Relaxed structures from a DFT study of CF2 adsorbed on hydroxylated monoclinic HfO2(-111), with 2.3 terminal OH and 2.3 bridging OH per nm²

They can include metastable forms and reference structures, such as a clean host or a free molecule. Learned potentials proposed many of the starting structures, and made any amorphous part.

A slab (CF2H12Hf36O78), relaxed in r2SCAN+rVV10 with the first 45 atoms held:
129
Lattice="11.8704 0 0 -4.9449 11.0328 0 0 0 28" pbc="T T F"
H 5.751 0.775 5.004
H 0.148 4.439 5
H 6.411 8.122 5.001
O 6.536 0.742 5.556
O 0.933 4.409 5.553
O 7.196 8.091 5.554
H 7.313 2.317 5.789
H 1.708 5.995 5.787
H -3.897 9.674 5.787
O 7.827 3.063 6.194
O 2.221 6.74 6.193
O -3.384 10.418 6.194
O 10.59 0.437 6.717
O 4.985 4.115 6.717
O -0.62 7.793 6.717
O 4.18 0.523 6.891
O -1.425 4.201 6.891
O 4.84 7.878 6.891
O 1.743 1.992 7.309
Hf 9.5 2.307 7.263
O 8.008 5.67 7.308
Hf 3.895 5.984 7.263
O 2.403 9.348 7.307
Hf -1.71 9.662 7.263
Hf 6.26 0.164 7.485
O 8.253 0.694 7.528
Hf 3.756 2.563 7.468
Hf 0.655 3.841 7.484
O 2.648 4.372 7.528
Hf -1.849 6.241 7.467
Hf 6.92 7.519 7.484
O -2.957 8.05 7.527
Hf 4.416 9.918 7.467
Hf 0.508 0.409 7.787
Hf 6.774 4.087 7.787
Hf 1.168 7.764 7.787
O 5.817 2.115 8.188
O 0.213 5.793 8.187
O 6.478 9.47 8.187
O -0.555 2.245 8.378
O 5.71 5.923 8.378
O 0.104 9.6 8.378
O 8.502 3.201 8.729
O 2.897 6.879 8.728
O -2.708 10.556 8.728
O 3.699 2.763 9.432
O -1.916 6.445 9.439
O 4.364 10.12 9.433
O 6.612 0.152 9.786
O 1.005 3.826 9.789
O 7.278 7.504 9.79
O 0.206 0.288 9.946
O 6.468 3.979 9.936
O 0.872 7.659 9.939
Hf 5.492 1.98 10.295
Hf -0.13 5.665 10.314
Hf 6.161 9.326 10.298
Hf 5.992 5.96 10.526
Hf 0.392 9.633 10.545
O 4.226 0.412 10.625
Hf -0.265 2.276 10.555
O -1.377 4.086 10.616
O 4.881 7.772 10.617
O 9.629 1.683 10.672
O 4.01 5.363 10.665
O -1.584 9.033 10.673
Hf 8.521 3.498 10.755
Hf 2.901 7.174 10.751
Hf -2.697 10.836 10.753
Hf 8.367 0.123 10.974
Hf 2.748 3.798 10.972
Hf -2.829 7.453 11.023
O 1.772 1.789 11.343
O 8.015 5.478 11.353
O 2.438 9.161 11.351
O 7.244 1.96 11.498
O 1.622 5.63 11.514
O -3.961 9.276 11.527
O 4.536 3.011 11.835
O 5.213 10.365 11.841
O -1.048 6.694 11.856
O -0.285 2.506 12.597
O 5.956 6.204 12.566
O 0.371 9.86 12.581
O 8.825 3.551 12.921
O 3.176 7.21 12.919
O -2.405 10.876 12.916
O 2.399 3.651 13.068
O 3.09 11.026 13.077
O -3.14 7.276 13.175
Hf 1.481 1.663 13.493
Hf 7.648 5.351 13.475
Hf 2.158 9.072 13.499
O 5.605 1.401 13.698
O 6.25 8.733 13.706
Hf 7.599 1.946 13.793
Hf 4.474 3.215 13.794
O -0.113 5.102 13.768
Hf 1.955 5.583 13.796
Hf -3.629 9.274 13.827
Hf 5.166 10.564 13.803
Hf -1.004 7.056 13.881
O 0.246 0.078 14.005
O 6.472 3.77 13.96
Hf 4.979 7.158 14.031
Hf -0.587 10.857 14.03
Hf -1.228 3.404 14.118
O 0.953 7.481 14.055
O 9.663 1.544 14.413
O 4.037 5.247 14.367
O -1.545 8.993 14.446
O 3.275 1.665 14.561
O 3.933 9.029 14.573
O 9.218 4.993 14.857
O 0.48 2.669 15.09
O 6.633 6.391 15.081
O 1.095 10.101 15.081
H 0.971 3.423 15.521
H 7.154 7.125 15.505
H 1.6 10.848 15.496
O 7.278 1.389 15.715
O 1.736 4.947 15.699
C -1.881 5.816 15.67
O 7.915 8.706 15.731
H 2.525 4.923 16.246
H 8.033 1.385 16.31
F -1.048 4.834 16.299
H -3.21 8.577 16.323
F -2.654 6.273 16.697

A slab (CF2H12Hf36O78), relaxed in r2SCAN+rVV10 with the first 45 atoms held:
129
Lattice="11.8704 0 0 -4.9449 11.0328 0 0 0 28" pbc="T T F"
H 5.751 0.775 5.004
H 0.148 4.439 5
H 6.411 8.122 5.001
O 6.536 0.742 5.556
O 0.933 4.409 5.553
O 7.196 8.091 5.554
H 7.313 2.317 5.789
H 1.708 5.995 5.787
H -3.897 9.674 5.787
O 7.827 3.063 6.194
O 2.221 6.74 6.193
O -3.384 10.418 6.194
O 10.59 0.437 6.717
O 4.985 4.115 6.717
O -0.62 7.793 6.717
O 4.18 0.523 6.891
O -1.425 4.201 6.891
O 4.84 7.878 6.891
O 1.743 1.992 7.309
Hf 9.5 2.307 7.263
O 8.008 5.67 7.308
Hf 3.895 5.984 7.263
O 2.403 9.348 7.307
Hf -1.71 9.662 7.263
Hf 6.26 0.164 7.485
O 8.253 0.694 7.528
Hf 3.756 2.563 7.468
Hf 0.655 3.841 7.484
O 2.648 4.372 7.528
Hf -1.849 6.241 7.467
Hf 6.92 7.519 7.484
O -2.957 8.05 7.527
Hf 4.416 9.918 7.467
Hf 0.508 0.409 7.787
Hf 6.774 4.087 7.787
Hf 1.168 7.764 7.787
O 5.817 2.115 8.188
O 0.213 5.793 8.187
O 6.478 9.47 8.187
O -0.555 2.245 8.378
O 5.71 5.923 8.378
O 0.104 9.6 8.378
O 8.502 3.201 8.729
O 2.897 6.879 8.728
O -2.708 10.556 8.728
O 3.696 2.772 9.435
O -1.894 6.45 9.428
O 4.342 10.094 9.436
O 6.603 0.139 9.785
O 1.015 3.842 9.803
O 7.269 7.502 9.778
O 0.207 0.296 9.937
O 6.465 3.969 9.935
O 0.865 7.655 9.935
Hf 5.485 1.973 10.295
Hf -0.107 5.663 10.302
Hf 6.142 9.332 10.298
Hf -0.266 2.278 10.543
Hf 6.009 5.942 10.542
Hf 0.386 9.626 10.548
O 4.216 0.409 10.632
O -1.37 4.086 10.613
O 9.626 1.672 10.656
Hf 8.518 3.481 10.74
O 4.024 5.371 10.691
O 4.898 7.762 10.652
O -1.597 9.036 10.683
Hf 2.92 7.191 10.766
Hf -2.709 10.845 10.755
Hf 8.354 0.114 10.983
Hf 2.759 3.811 10.997
Hf -2.861 7.465 10.974
O 8.079 5.459 11.31
O 1.771 1.798 11.351
O 2.403 9.143 11.38
O 7.234 1.945 11.492
O 1.659 5.673 11.53
O -3.999 9.292 11.518
O 4.542 3.004 11.84
O -1.082 6.672 11.835
O 5.218 10.386 11.839
O -0.297 2.505 12.576
O 6.033 6.098 12.562
O 0.363 9.882 12.591
O 8.81 3.499 12.905
O -2.461 10.87 12.92
O 2.408 3.667 13.086
O -3.221 7.309 13.071
O 3.257 7.321 13.069
O 3.079 11.009 13.062
Hf 1.462 1.689 13.499
Hf 7.775 5.298 13.473
Hf 2.042 9.063 13.562
O 5.574 1.363 13.709
O -0.002 5.064 13.708
Hf 7.571 1.907 13.81
Hf 4.489 3.176 13.803
Hf 1.977 5.637 13.843
Hf -1.145 6.883 13.792
O 6.108 8.749 13.822
Hf -3.687 9.247 13.803
Hf 5.176 10.647 13.804
O 0.83 7.455 13.893
O 0.233 0.091 14.019
Hf -1.251 3.473 14.04
O 6.508 3.735 14.002
Hf -0.659 10.825 14.034
Hf 5.08 6.946 14.127
O 9.648 1.591 14.419
O 4.05 5.165 14.412
O -1.608 8.914 14.373
O 3.246 1.649 14.569
O -2.322 5.311 14.564
O 3.753 9.487 14.898
O 0.415 2.708 15.091
O 6.801 6.291 15.101
O 0.961 10.084 15.124
H 0.928 3.455 15.504
H 7.277 7.065 15.516
H 1.502 10.817 15.53
O 7.261 1.292 15.715
O 1.635 5 15.728
C 4.006 8.347 15.674
O 7.943 8.622 15.718
F 2.642 7.814 15.82
H 8.031 1.194 16.282
H -3.142 8.607 16.271
H 2.346 5.087 16.369
F 4.318 8.769 16.919

A slab (CF2H12Hf36O78), relaxed in r2SCAN+rVV10 with the first 45 atoms held:
129
Lattice="11.8704 0 0 -4.9449 11.0328 0 0 0 28" pbc="T T F"
H 5.751 0.775 5.004
H 0.148 4.439 5
H 6.411 8.122 5.001
O 6.536 0.742 5.556
O 0.933 4.409 5.553
O 7.196 8.091 5.554
H 7.313 2.317 5.789
H 1.708 5.995 5.787
H -3.897 9.674 5.787
O 7.827 3.063 6.194
O 2.221 6.74 6.193
O -3.384 10.418 6.194
O 10.59 0.437 6.717
O 4.985 4.115 6.717
O -0.62 7.793 6.717
O 4.18 0.523 6.891
O -1.425 4.201 6.891
O 4.84 7.878 6.891
O 1.743 1.992 7.309
Hf 9.5 2.307 7.263
O 8.008 5.67 7.308
Hf 3.895 5.984 7.263
O 2.403 9.348 7.307
Hf -1.71 9.662 7.263
Hf 6.26 0.164 7.485
O 8.253 0.694 7.528
Hf 3.756 2.563 7.468
Hf 0.655 3.841 7.484
O 2.648 4.372 7.528
Hf -1.849 6.241 7.467
Hf 6.92 7.519 7.484
O -2.957 8.05 7.527
Hf 4.416 9.918 7.467
Hf 0.508 0.409 7.787
Hf 6.774 4.087 7.787
Hf 1.168 7.764 7.787
O 5.817 2.115 8.188
O 0.213 5.793 8.187
O 6.478 9.47 8.187
O -0.555 2.245 8.378
O 5.71 5.923 8.378
O 0.104 9.6 8.378
O 8.502 3.201 8.729
O 2.897 6.879 8.728
O -2.708 10.556 8.728
O 3.703 2.775 9.433
O -1.91 6.447 9.439
O 4.365 10.124 9.434
O 6.614 0.155 9.778
O 1.006 3.834 9.803
O 7.283 7.499 9.802
O 0.207 0.296 9.941
O 6.469 3.979 9.939
O 0.868 7.656 9.944
Hf 5.493 1.976 10.295
Hf -0.141 5.668 10.323
Hf 6.165 9.331 10.297
Hf -0.269 2.28 10.546
Hf 0.392 9.637 10.541
O 4.216 0.417 10.586
O -1.389 4.082 10.61
Hf 6 5.958 10.554
O 4.891 7.771 10.603
O 9.624 1.683 10.673
O 4.019 5.36 10.672
Hf 2.919 7.19 10.735
O -1.577 9.031 10.7
Hf -2.697 10.839 10.748
Hf 8.505 3.493 10.755
Hf 8.364 0.127 10.977
Hf 2.762 3.79 10.973
Hf -2.827 7.455 11.029
O 1.776 1.79 11.343
O 2.437 9.167 11.336
O 8.018 5.466 11.376
O 7.227 1.95 11.503
O 1.651 5.638 11.514
O -3.97 9.301 11.522
O 5.216 10.361 11.85
O 4.543 2.997 11.859
O -1.087 6.62 11.879
O -0.275 2.528 12.577
O 5.946 6.196 12.598
O 0.403 9.988 12.553
O 8.796 3.499 12.924
O 3.244 7.22 12.886
O -2.413 10.888 12.919
O 8.045 0.006 13.078
O 2.412 3.661 13.082
O -3.198 7.331 13.127
Hf 1.479 1.671 13.477
Hf 7.73 5.356 13.519
Hf 2.137 9.071 13.472
O 0.038 5.012 13.727
Hf 1.972 5.657 13.665
O 0.891 7.494 13.705
O 5.59 1.416 13.78
Hf 7.584 1.931 13.825
Hf 4.477 3.217 13.823
O 6.248 8.745 13.764
Hf -3.618 9.275 13.82
Hf 5.155 10.571 13.811
Hf -1.104 6.898 13.949
O 0.25 0.089 14.04
Hf -1.269 3.483 14.039
O 6.485 3.784 14.02
Hf -0.598 10.833 14.037
Hf 4.997 7.155 14.061
O 9.672 1.569 14.443
O -1.542 8.947 14.408
O 3.913 5.257 14.471
O 3.252 1.664 14.572
O -2.364 5.29 14.552
O 3.915 9.028 14.566
O 0.407 2.652 15.111
O 6.664 6.382 15.114
O 1.081 10.05 15.078
H 7.183 7.124 15.522
H 1.597 10.78 15.507
O 7.308 1.322 15.744
O 7.979 8.677 15.746
H 0.215 2.009 15.801
O 1.41 6.043 15.817
C -0.01 6.353 16.061
H 8.095 1.288 16.293
H -3.107 8.616 16.298
H 1.772 5.568 16.581
F -0.47 5.175 16.655
F 0.021 7.236 17.104

A slab (CF2H12Hf36O78), relaxed in r2SCAN+rVV10 with the first 45 atoms held:
129
Lattice="11.8704 0 0 -4.9449 11.0328 0 0 0 28" pbc="T T F"
H 5.751 0.775 5.004
H 0.148 4.439 5
H 6.411 8.122 5.001
O 6.536 0.742 5.556
O 0.933 4.409 5.553
O 7.196 8.091 5.554
H 7.313 2.317 5.789
H 1.708 5.995 5.787
H -3.897 9.674 5.787
O 7.827 3.063 6.194
O 2.221 6.74 6.193
O -3.384 10.418 6.194
O 10.59 0.437 6.717
O 4.985 4.115 6.717
O -0.62 7.793 6.717
O 4.18 0.523 6.891
O -1.425 4.201 6.891
O 4.84 7.878 6.891
O 1.743 1.992 7.309
Hf 9.5 2.307 7.263
O 8.008 5.67 7.308
Hf 3.895 5.984 7.263
O 2.403 9.348 7.307
Hf -1.71 9.662 7.263
Hf 6.26 0.164 7.485
O 8.253 0.694 7.528
Hf 3.756 2.563 7.468
Hf 0.655 3.841 7.484
O 2.648 4.372 7.528
Hf -1.849 6.241 7.467
Hf 6.92 7.519 7.484
O -2.957 8.05 7.527
Hf 4.416 9.918 7.467
Hf 0.508 0.409 7.787
Hf 6.774 4.087 7.787
Hf 1.168 7.764 7.787
O 5.817 2.115 8.188
O 0.213 5.793 8.187
O 6.478 9.47 8.187
O -0.555 2.245 8.378
O 5.71 5.923 8.378
O 0.104 9.6 8.378
O 8.502 3.201 8.729
O 2.897 6.879 8.728
O -2.708 10.556 8.728
O 3.699 2.763 9.431
O -1.892 6.446 9.431
O 4.335 10.091 9.441
O 6.609 0.139 9.788
O 1.01 3.851 9.804
O 7.265 7.503 9.782
O 0.205 0.293 9.932
O 6.468 3.959 9.948
O 0.863 7.656 9.928
Hf 5.494 1.963 10.293
Hf -0.108 5.668 10.304
Hf 6.138 9.338 10.305
Hf -0.271 2.275 10.539
Hf 0.38 9.627 10.533
O 4.214 0.408 10.635
O 9.622 1.666 10.648
O -1.372 4.088 10.623
Hf 6.009 5.942 10.566
Hf 8.519 3.471 10.745
O 4.022 5.376 10.682
O 4.899 7.764 10.672
O -1.608 9.035 10.661
Hf -2.716 10.841 10.75
Hf 2.926 7.199 10.754
Hf 8.37 0.086 11.015
Hf 2.761 3.811 10.98
Hf -2.864 7.465 10.974
O 1.766 1.797 11.327
O 8.076 5.461 11.304
O 2.394 9.149 11.368
O 7.249 1.908 11.519
O 1.668 5.695 11.528
O -4.009 9.287 11.529
O 4.541 3.003 11.816
O -1.066 6.697 11.842
O 5.243 10.41 11.845
O -0.313 2.472 12.574
O 6.018 6.081 12.589
O 0.317 9.836 12.577
O 8.808 3.506 12.895
O -2.488 10.872 12.905
O 2.374 3.641 13.049
O -3.231 7.308 13.066
O 3.242 7.375 13.112
O 3.121 10.925 13.153
Hf 1.475 1.711 13.476
Hf 7.763 5.299 13.465
Hf 1.983 9.051 13.549
O 5.582 1.332 13.651
O 0.011 5.069 13.681
Hf 7.569 1.9 13.812
Hf 4.5 3.167 13.772
Hf 2 5.623 13.822
Hf -1.138 6.883 13.801
Hf -3.685 9.232 13.81
Hf 5.256 10.739 13.839
O 6.014 8.782 13.873
Hf -1.249 3.497 14.025
O 6.516 3.708 14.008
O 0.847 7.444 14.038
Hf -0.687 10.844 13.999
O 0.274 0.106 14.055
Hf 5.062 6.967 14.181
O 4.046 5.115 14.251
O 9.641 1.647 14.426
O -1.637 8.917 14.351
O 3.253 1.656 14.551
O -2.309 5.321 14.553
O 0.423 2.73 15.075
O 6.839 6.282 15.072
O 0.856 10.115 15.135
H 0.943 3.456 15.504
H 7.289 7.03 15.543
H 1.373 10.871 15.534
C 3.298 9.379 15.554
O 4.319 10.075 15.649
O 7.215 1.288 15.709
O 1.707 5.046 15.722
O 7.935 8.636 15.721
F 4.274 7.216 15.948
H 7.96 1.198 16.309
H 2.44 5.148 16.337
H -3.164 8.644 16.294
F 2.751 9.118 16.739

A slab (CF2H12Hf36O78), relaxed in r2SCAN+rVV10 with the first 45 atoms held:
129
Lattice="11.8704 0 0 -4.9449 11.0328 0 0 0 28" pbc="T T F"
H 5.751 0.775 5.004
H 0.148 4.439 5
H 6.411 8.122 5.001
O 6.536 0.742 5.556
O 0.933 4.409 5.553
O 7.196 8.091 5.554
H 7.313 2.317 5.789
H 1.708 5.995 5.787
H -3.897 9.674 5.787
O 7.827 3.063 6.194
O 2.221 6.74 6.193
O -3.384 10.418 6.194
O 10.59 0.437 6.717
O 4.985 4.115 6.717
O -0.62 7.793 6.717
O 4.18 0.523 6.891
O -1.425 4.201 6.891
O 4.84 7.878 6.891
O 1.743 1.992 7.309
Hf 9.5 2.307 7.263
O 8.008 5.67 7.308
Hf 3.895 5.984 7.263
O 2.403 9.348 7.307
Hf -1.71 9.662 7.263
Hf 6.26 0.164 7.485
O 8.253 0.694 7.528
Hf 3.756 2.563 7.468
Hf 0.655 3.841 7.484
O 2.648 4.372 7.528
Hf -1.849 6.241 7.467
Hf 6.92 7.519 7.484
O -2.957 8.05 7.527
Hf 4.416 9.918 7.467
Hf 0.508 0.409 7.787
Hf 6.774 4.087 7.787
Hf 1.168 7.764 7.787
O 5.817 2.115 8.188
O 0.213 5.793 8.187
O 6.478 9.47 8.187
O -0.555 2.245 8.378
O 5.71 5.923 8.378
O 0.104 9.6 8.378
O 8.502 3.201 8.729
O 2.897 6.879 8.728
O -2.708 10.556 8.728
O 3.695 2.746 9.434
O -1.903 6.455 9.43
O 4.359 10.131 9.436
O 6.609 0.138 9.803
O 1.009 3.825 9.781
O 7.277 7.506 9.785
O 0.203 0.3 9.934
O 6.467 3.972 9.939
O 0.868 7.668 9.945
Hf 5.496 1.972 10.297
Hf -0.114 5.657 10.291
Hf 6.149 9.334 10.293
Hf -0.27 2.281 10.538
Hf 6.004 5.953 10.542
O -1.385 4.093 10.601
O 4.888 7.765 10.602
Hf 0.391 9.641 10.615
O 4.23 0.407 10.655
O 9.626 1.681 10.677
O 4.028 5.348 10.668
Hf 2.912 7.158 10.73
O -1.576 9.045 10.711
Hf -2.699 10.854 10.749
Hf 8.507 3.49 10.753
Hf 8.363 0.131 10.997
Hf 2.755 3.794 10.976
Hf -2.85 7.475 10.981
O 8.04 5.466 11.34
O 2.453 9.14 11.347
O 1.76 1.793 11.35
O 7.232 1.945 11.506
O 1.633 5.637 11.483
O -3.967 9.317 11.496
O 4.545 2.974 11.85
O -1.055 6.68 11.834
O 5.208 10.358 11.846
O -0.286 2.565 12.564
O 5.992 6.221 12.567
O 0.453 9.918 12.691
O 8.806 3.518 12.924
O 3.223 7.19 12.895
O -2.413 10.903 12.949
O 2.417 3.693 13.049
O -3.199 7.317 13.063
O 3.09 11.009 13.112
Hf 2.2 8.984 13.434
Hf 1.437 1.705 13.498
Hf 7.746 5.357 13.494
O 0.001 5.069 13.734
O 6.272 8.736 13.734
Hf 4.496 3.236 13.804
Hf 1.986 5.601 13.804
Hf -1.108 6.891 13.792
Hf -3.612 9.267 13.796
Hf 5.17 10.563 13.808
O 5.611 1.377 13.92
Hf 7.597 1.94 13.855
O 6.494 3.789 13.915
O 0.244 0.092 13.986
Hf -1.263 3.481 14.038
Hf 5.03 7.136 14.042
O 0.929 7.454 13.995
Hf -0.717 10.894 14.127
O -1.537 8.877 14.293
O 9.694 1.548 14.38
O 4.061 5.249 14.41
O 3.215 1.754 14.507
O -2.335 5.342 14.564
O 3.951 8.984 14.566
O 0.403 2.721 15.099
O 6.701 6.381 15.098
O 1.447 9.935 15.305
H 0.927 3.465 15.502
H 7.224 7.115 15.51
O 1.703 5.005 15.727
O -3.871 8.708 15.725
O 7.481 1.851 15.859
F -0.817 10.779 16.113
H 8.332 1.814 16.303
H 2.491 4.951 16.275
H -3.093 8.745 16.29
C 1.286 10.315 16.446
H 6.322 0.32 16.768
F 1.172 9.438 17.407
